Relaxed crystal structures

KZnF3 (Pm-3m), relaxed in PBE:
{"group": "Pm-3m", "cell": {"a": 4.128}, "sites": [["K", "1a", 0, 0, 0], ["Zn", "1b", 0.5, 0.5, 0.5], ["F", "3c", 0, 0.5, 0.5]]}

Ba2ZnF6 (I4/mmm), relaxed in PBE:
{"group": "I4/mmm", "cell": {"a": 4.188, "c": 16.247}, "sites": [["Zn", "2a", 0, 0, 0], ["Ba", "4e", 0, 0, 0.3477], ["F", "4c", 0, 0.5, 0], ["F", "4e", 0, 0, 0.1209], ["F", "4d", 0, 0.5, 0.25]]}

ZnZrF6 (Fm-3m), relaxed in PBE:
{"group": "Fm-3m", "cell": {"a": 8.152}, "sites": [["Zn", "4a", 0, 0, 0], ["Zr", "4b", 0.5, 0.5, 0.5], ["F", "24e", 0.2518, 0, 0]]}

NaZnF3 (Pm-3m), relaxed in PBE:
{"group": "Pm-3m", "cell": {"a": 4.053}, "sites": [["Na", "1a", 0, 0, 0], ["Zn", "1b", 0.5, 0.5, 0.5], ["F", "3c", 0, 0.5, 0.5]]}

MgZnF4 (I-4m2), relaxed in PBE:
{"group": "I-4m2", "cell": {"a": 3.971, "c": 9.968}, "sites": [["Zn", "2a", 0, 0, 0], ["Mg", "2c", 0, 0.5, 0.25], ["F", "4e", 0, 0, 0.2122], ["F", "4f", 0, 0.5, 0.0459]]}

ZnScF5 (I41md), relaxed in PBE:
{"group": "I4_1md", "cell": {"a": 3.998, "c": 27.321}, "sites": [["Zn", "4a", 0, 0, 0], ["Sc", "4a", 0, 0, 0.1448], ["F", "4a", 0, 0, 0.0727], ["F", "4a", 0, 0, 0.2218], ["F", "4a", 0, 0, 0.9052], ["F", "4a", 0, 0, 0.7446], ["F", "4a", 0, 0, 0.3935]]}

Mg2ZnF6 (I41/amd), relaxed in PBE:
{"group": "I4_1/amd", "origin": 1, "cell": {"a": 3.955, "c": 29.783}, "sites": [["Zn", "4a", 0, 0, 0], ["Mg", "8e", 0, 0, 0.3342], ["F", "8e", 0, 0, 0.0713], ["F", "8e", 0, 0, 0.2657], ["F", "8e", 0, 0, 0.4027]]}

Sr2ZnF6 (I4/mmm), relaxed in PBE:
{"group": "I4/mmm", "cell": {"a": 4.053, "c": 15.774}, "sites": [["Zn", "2a", 0, 0, 0], ["Sr", "4e", 0, 0, 0.3404], ["F", "4c", 0, 0.5, 0], ["F", "4e", 0, 0, 0.1262], ["F", "4d", 0, 0.5, 0.25]]}
